Relaxed surfaces of Ag2HgGeTe2S2 (C2)

Miller indices refer to the conventional cell with roughly a = 13.5 Å, b = 6.0 Å, c = 6.1 Å, beta = 115.2°. A slab's termination, or an adsorbate's site, needn't be the most stable one. Unless it was free, the lattice is the bulk crystal's, which may come from another functional.

A (100) slab (8 Ag, 4 Ge, 4 Hg, 8 S and 8 Te atoms), relaxed in r2SCAN+rVV10 with the first 10 atoms held:
32
Lattice="5.9286 0 0 0 5.9122 0 0 0 38.421" pbc="T T F"
Ge 2.621 0.543 16.193
Hg 5.602 3.499 16.193
S 1.476 5.026 17.476
Te 4.18 1.797 17.871
Ag 3.096 4.026 19.15
Ag 0.132 0.196 19.271
Te 1.216 2.425 20.55
S 4.441 5.108 20.945
Hg 2.637 0.724 22.228
Ge 5.585 3.68 22.228
Ag 5.57 0.26 8.374
Te 1.302 2.247 8.432
S 4.111 4.397 8.858
Hg 2.563 0.378 10.107
Ge 5.559 3.335 10.175
S 4.496 1.805 11.419
Te 1.164 4.613 11.867
Ag 3.066 2.932 13.106
Ag 0.086 0.91 13.242
Te 4.136 5.157 14.507
S 1.514 2.01 14.921
S 4.478 2.213 23.5
Te 1.172 4.978 23.914
Ag 3.05 3.312 25.179
Ag 0.102 1.291 25.315
Te 4.129 5.521 26.554
S 1.532 2.418 27.002
Ge 2.595 0.887 28.246
Hg 5.527 3.845 28.314
S 1.147 5.737 29.563
Te 4.266 1.976 29.989
Ag 2.606 3.962 30.047
